Relaxed structures from a DFT study of a single Cu adatom on Ir(111) with a quarter monolayer of S

They can include metastable forms and reference structures, such as a clean host or a free molecule. Learned potentials proposed many of the starting structures, and made any amorphous part.

A clean slab (Ir64S4), relaxed in r2SCAN+rVV10 with the first 32 atoms held:
68
Lattice="10.8442 0 0 5.4221 9.3913 0 0 0 23.7" pbc="T T F"
Ir 1.355 0.783 2
Ir 4.066 0.783 2
Ir 6.778 0.783 2
Ir 9.489 0.783 2
Ir 2.711 3.13 2
Ir 5.422 3.13 2
Ir 8.133 3.13 2
Ir 10.844 3.13 2
Ir 4.067 5.478 2
Ir 6.778 5.478 2
Ir 9.489 5.478 2
Ir 12.2 5.478 2
Ir 5.422 7.826 2
Ir 8.133 7.826 2
Ir 10.844 7.826 2
Ir 13.555 7.826 2
Ir 2.711 1.565 4.214
Ir 5.422 1.565 4.214
Ir 8.133 1.565 4.214
Ir 10.844 1.565 4.214
Ir 4.066 3.913 4.214
Ir 6.778 3.913 4.214
Ir 9.489 3.913 4.214
Ir 12.2 3.913 4.214
Ir 5.422 6.261 4.214
Ir 8.133 6.261 4.214
Ir 10.844 6.261 4.214
Ir 13.555 6.261 4.214
Ir 6.778 8.609 4.214
Ir 9.489 8.609 4.214
Ir 12.2 8.609 4.214
Ir 14.911 8.609 4.214
Ir 0 0 6.386
Ir 2.711 -0.001 6.399
Ir 5.422 0 6.386
Ir 8.133 -0.001 6.399
Ir 1.355 2.348 6.399
Ir 4.067 2.348 6.399
Ir 6.777 2.348 6.399
Ir 9.489 2.348 6.399
Ir 2.711 4.696 6.386
Ir 5.422 4.695 6.399
Ir 8.133 4.696 6.386
Ir 10.844 4.695 6.399
Ir 4.066 7.044 6.399
Ir 6.778 7.044 6.399
Ir 9.488 7.044 6.399
Ir 12.2 7.044 6.399
Ir 1.329 0.767 8.618
Ir 4.093 0.767 8.618
Ir 6.751 0.767 8.618
Ir 9.516 0.767 8.618
Ir 5.422 3.13 8.567
Ir 10.844 3.13 8.567
Ir 2.711 3.162 8.618
Ir 8.133 3.162 8.618
Ir 4.04 5.463 8.618
Ir 6.804 5.463 8.618
Ir 9.462 5.463 8.618
Ir 12.227 5.463 8.618
Ir 8.133 7.826 8.567
Ir 13.555 7.826 8.567
Ir 5.422 7.857 8.618
Ir 10.844 7.857 8.618
S 2.711 1.565 10.273
S 8.133 1.565 10.273
S 5.422 6.261 10.273
S 10.844 6.261 10.273

A clean slab (Ir64S4), relaxed in PBEsol with the first 32 atoms held:
68
Lattice="10.834 0 0 5.417 9.3825 0 0 0 23.6777" pbc="T T F"
Ir 1.354 0.782 1.998
Ir 4.063 0.782 1.998
Ir 6.771 0.782 1.998
Ir 9.48 0.782 1.998
Ir 2.708 3.127 1.998
Ir 5.417 3.127 1.998
Ir 8.125 3.127 1.998
Ir 10.834 3.127 1.998
Ir 4.063 5.473 1.998
Ir 6.771 5.473 1.998
Ir 9.48 5.473 1.998
Ir 12.188 5.473 1.998
Ir 5.417 7.819 1.998
Ir 8.125 7.819 1.998
Ir 10.834 7.819 1.998
Ir 13.543 7.819 1.998
Ir 2.708 1.564 4.21
Ir 5.417 1.564 4.21
Ir 8.126 1.564 4.21
Ir 10.834 1.564 4.21
Ir 4.063 3.909 4.21
Ir 6.771 3.909 4.21
Ir 9.48 3.909 4.21
Ir 12.188 3.909 4.21
Ir 5.417 6.255 4.21
Ir 8.126 6.255 4.21
Ir 10.834 6.255 4.21
Ir 13.543 6.255 4.21
Ir 6.771 8.601 4.21
Ir 9.48 8.601 4.21
Ir 12.188 8.601 4.21
Ir 14.897 8.601 4.21
Ir 0 0 6.381
Ir 2.708 0 6.396
Ir 5.417 0 6.381
Ir 8.126 0 6.396
Ir 1.354 2.346 6.396
Ir 4.063 2.346 6.396
Ir 6.771 2.346 6.396
Ir 9.48 2.346 6.396
Ir 2.708 4.691 6.381
Ir 5.417 4.691 6.396
Ir 8.126 4.691 6.381
Ir 10.834 4.691 6.396
Ir 4.063 7.037 6.396
Ir 6.771 7.037 6.396
Ir 9.48 7.037 6.396
Ir 12.188 7.037 6.396
Ir 1.328 0.766 8.608
Ir 4.089 0.766 8.608
Ir 6.745 0.766 8.608
Ir 9.506 0.766 8.608
Ir 5.417 3.127 8.561
Ir 10.834 3.127 8.561
Ir 2.708 3.158 8.608
Ir 8.126 3.158 8.608
Ir 4.036 5.458 8.608
Ir 6.798 5.458 8.608
Ir 9.453 5.458 8.608
Ir 12.215 5.458 8.608
Ir 5.417 7.849 8.608
Ir 8.125 7.819 8.561
Ir 10.834 7.849 8.608
Ir 13.543 7.819 8.561
S 2.708 1.564 10.258
S 8.126 1.564 10.258
S 5.417 6.255 10.258
S 10.834 6.255 10.258

A clean slab (Ir64S4), relaxed in RPBE with the first 32 atoms held:
68
Lattice="10.9924 0 0 5.4962 9.5197 0 0 0 24.024" pbc="T T F"
Ir 1.374 0.793 2.027
Ir 4.122 0.793 2.027
Ir 6.87 0.793 2.027
Ir 9.618 0.793 2.027
Ir 2.748 3.173 2.027
Ir 5.496 3.173 2.027
Ir 8.244 3.173 2.027
Ir 10.992 3.173 2.027
Ir 4.122 5.553 2.027
Ir 6.87 5.553 2.027
Ir 9.618 5.553 2.027
Ir 12.366 5.553 2.027
Ir 5.496 7.933 2.027
Ir 8.244 7.933 2.027
Ir 10.992 7.933 2.027
Ir 13.741 7.933 2.027
Ir 2.748 1.587 4.271
Ir 5.496 1.587 4.271
Ir 8.244 1.587 4.271
Ir 10.992 1.587 4.271
Ir 4.122 3.967 4.271
Ir 6.87 3.967 4.271
Ir 9.618 3.967 4.271
Ir 12.367 3.967 4.271
Ir 5.496 6.346 4.271
Ir 8.244 6.346 4.271
Ir 10.992 6.346 4.271
Ir 13.74 6.346 4.271
Ir 6.87 8.726 4.271
Ir 9.618 8.726 4.271
Ir 12.366 8.726 4.271
Ir 15.115 8.726 4.271
Ir 0 0 6.475
Ir 2.748 0 6.484
Ir 5.496 0 6.475
Ir 8.244 0 6.484
Ir 1.374 2.38 6.484
Ir 4.122 2.38 6.484
Ir 6.87 2.38 6.484
Ir 9.618 2.38 6.484
Ir 2.748 4.76 6.475
Ir 5.496 4.76 6.484
Ir 8.244 4.76 6.475
Ir 10.992 4.76 6.484
Ir 4.122 7.14 6.484
Ir 6.87 7.14 6.484
Ir 9.618 7.14 6.484
Ir 12.366 7.14 6.484
Ir 1.345 0.777 8.736
Ir 4.151 0.777 8.736
Ir 6.841 0.777 8.736
Ir 9.647 0.777 8.736
Ir 2.748 3.206 8.736
Ir 5.496 3.173 8.677
Ir 8.244 3.206 8.736
Ir 10.992 3.173 8.677
Ir 4.093 5.537 8.736
Ir 6.899 5.537 8.736
Ir 9.59 5.537 8.736
Ir 12.395 5.537 8.736
Ir 8.244 7.933 8.677
Ir 13.741 7.933 8.677
Ir 5.496 7.966 8.736
Ir 10.992 7.966 8.736
S 2.748 1.587 10.402
S 8.244 1.587 10.402
S 5.496 6.346 10.402
S 10.992 6.346 10.402
